Relaxed surfaces of RhGa7O12 (P-1)

Miller indices refer to the conventional cell with roughly a = 7.6 Å, b = 7.7 Å, c = 8.4 Å, alpha = 72.3°, beta = 75.6°, gamma = 67.0°. A slab's termination, or an adsorbate's site, needn't be the most stable one. Unless it was free, the lattice is the bulk crystal's, which may come from another functional.

A (110) slab (28 Ga, 48 O and 4 Rh atoms), relaxed in r2SCAN:
80
Lattice="8.4357 0 0 0.4314 8.4296 0 0 0 24.5056" pbc="T T F"
O 1.005 1.297 7.237
O 7.513 7.487 7.236
O 5.344 0.899 7.267
O 7.69 3.128 7.265
O 3.167 3.365 7.26
O 1.427 5.176 7.26
O 5.34 5.432 7.264
O 3.62 7.26 7.262
Rh 7.391 1.094 7.369
Ga 1.212 3.235 7.516
Ga 3.383 5.313 7.537
Ga 5.568 7.379 7.518
Ga 2.07 0.051 8.121
Ga 4.275 2.151 8.131
Ga 6.498 4.262 8.131
Ga 8.702 6.357 8.118
O 1.386 7.414 9.124
O 3.158 1.112 9.189
O 5.39 3.203 9.174
O 7.591 5.325 9.19
O 7.419 1.067 9.334
O 1.207 3.21 9.413
O 3.39 5.298 9.439
O 5.591 7.386 9.414
Ga 6.26 0.055 10.363
Ga 8.493 2.168 10.367
Ga 2.253 4.292 10.456
Ga 4.47 6.371 10.451
Ga 3.232 1.046 11.12
Ga 5.455 3.153 11.117
Ga 7.619 5.261 11.126
O 5.174 1.234 11.241
O 7.375 3.319 11.242
Rh 1.368 7.427 11.179
O 1.167 1.029 11.336
O 3.397 3.091 11.314
O 5.604 5.198 11.336
O 1.105 5.41 11.321
O 7.758 7.312 11.341
O 3.396 7.578 11.3
O 3.055 1.173 13.17
O 1.257 3.054 13.206
O 5.331 3.32 13.165
O 3.548 5.221 13.185
O 7.485 5.434 13.17
O 1.256 7.541 13.191
O 7.484 0.968 13.265
Rh 3.285 3.204 13.327
O 5.714 7.312 13.264
Ga 0.99 1.156 13.386
Ga 5.47 5.371 13.38
Ga 7.634 7.478 13.388
Ga 2.401 6.339 14.05
Ga 4.164 0.034 14.139
Ga 6.398 2.147 14.143
Ga 8.619 4.261 14.054
O 7.498 3.246 15.092
O 1.263 5.334 15.067
O 3.447 7.421 15.093
O 5.238 1.135 15.172
O 1.064 1.09 15.316
O 5.498 5.307 15.315
O 7.699 7.428 15.331
O 3.267 3.217 15.382
Ga 8.383 0.051 16.375
Ga 2.152 2.151 16.385
Ga 4.388 4.274 16.388
Ga 6.591 6.369 16.375
Ga 7.521 3.252 16.988
Ga 1.271 5.319 16.969
Ga 3.441 7.397 16.99
Rh 5.267 1.108 17.137
O 7.313 1.302 17.239
O 1.033 3.372 17.244
O 7.749 5.2 17.241
O 3.226 5.456 17.246
O 1.487 7.267 17.246
O 5.399 7.503 17.24
O 3.217 0.905 17.269
O 5.576 3.144 17.27

A (01-1) slab (42 Ga, 72 O and 6 Rh atoms), relaxed in r2SCAN:
120
Lattice="7.5733 0 0 2.4697 11.9826 0 0 0 27.3214" pbc="T T F"
O 2.226 5.769 7.23
O 3.483 11.791 7.238
O 1.613 2.789 7.265
O 2.833 8.786 7.289
Ga 0.511 1.457 7.804
Ga 1.124 4.446 7.813
Ga 1.748 7.424 7.781
Ga 2.381 10.467 7.778
O 3.66 0.799 7.935
O 4.246 3.806 7.908
O 4.88 6.811 7.967
O 5.505 9.795 7.978
O 6.346 1.787 8.074
O 6.966 4.832 8.071
O 7.591 7.802 8.059
O 8.213 10.8 8.066
Ga 3.093 2.473 8.58
Ga 3.698 5.472 8.603
Ga 4.955 11.488 8.637
Rh 4.233 8.499 8.788
Ga 5.23 0.471 8.936
Ga 6.468 6.488 8.926
Ga 7.094 9.463 8.926
Rh 5.817 3.483 9.077
O 1.619 1.217 9.495
O 2.228 4.242 9.497
O 2.793 7.14 9.506
O 3.457 10.317 9.512
O 4.528 2.174 10.015
O 5.153 5.188 10.024
O 5.824 8.169 10.04
O 6.43 11.186 10.033
O 6.648 0.203 10.295
O 7.869 6.18 10.294
O 8.532 9.171 10.254
O 7.371 3.166 10.364
Ga 7.876 1.479 10.79
Ga 8.493 4.524 10.789
Ga 9.049 7.494 10.787
Ga 9.673 10.507 10.774
Ga 4.491 2.193 11.86
Ga 5.123 5.202 11.865
Ga 5.729 8.189 11.88
Ga 6.353 11.18 11.861
O 5.003 0.533 12.489
O 5.567 3.537 12.484
O 6.25 6.523 12.494
O 6.868 9.514 12.477
O 2.816 2.545 12.563
O 3.445 5.544 12.565
O 8.981 7.512 12.644
O 4.041 8.495 12.552
O 9.561 10.515 12.634
O 4.682 11.562 12.552
O 7.768 1.482 12.658
O 8.415 4.566 12.663
Ga 1.934 1.167 13.633
Rh 7.201 3.207 13.65
Ga 2.559 4.173 13.627
Ga 3.137 7.149 13.627
Ga 6.48 0.228 13.689
Ga 7.747 6.228 13.694
Ga 8.325 9.204 13.695
Rh 3.683 10.17 13.672
O 1.323 2.862 14.687
O 1.902 5.865 14.678
O 2.468 8.811 14.658
O 3.115 11.896 14.664
O 3.411 0.862 14.832
O 6.201 1.816 14.77
O 4.016 3.863 14.844
O 6.843 4.882 14.769
O 4.634 6.854 14.828
O 7.439 7.834 14.756
O 5.317 9.84 14.837
O 8.068 10.832 14.758
Ga 5.154 5.189 15.441
Ga 4.531 2.197 15.46
Ga 5.761 8.175 15.456
Ga 6.393 11.184 15.461
Ga 1.211 2.87 16.547
Ga 1.835 5.883 16.534
Ga 2.391 8.853 16.532
Ga 3.008 11.899 16.532
O 1.766 1.191 17.026
O 3.014 7.197 17.027
O 3.513 10.211 16.958
O 2.351 4.207 17.067
O 4.453 2.192 17.289
O 5.06 5.209 17.282
O 5.73 8.189 17.297
O 6.356 11.204 17.306
O 6.795 0.178 17.826
O 7.426 3.06 17.809
O 8.091 6.237 17.815
O 8.656 9.136 17.825
Rh 5.067 9.894 18.244
Ga 3.184 0.924 18.386
Ga 3.79 3.914 18.396
Ga 4.416 6.889 18.395
Rh 6.651 4.878 18.534
Ga 5.929 1.889 18.685
Ga 7.185 7.905 18.718
Ga 7.79 10.904 18.741
O 4.538 11.59 19.248
O 2.671 2.577 19.255
O 5.379 3.582 19.343
O 3.293 5.576 19.263
O 3.917 8.545 19.251
O 4.754 0.596 19.387
O 6.004 6.566 19.355
O 6.638 9.572 19.413
Ga 0.93 2.91 19.543
Ga 1.562 5.953 19.54
Ga 2.186 8.931 19.509
Ga 2.799 11.92 19.517
O 8.05 4.591 20.033
O 7.4 1.586 20.083
O 8.658 7.608 20.091
O 9.271 10.589 20.056
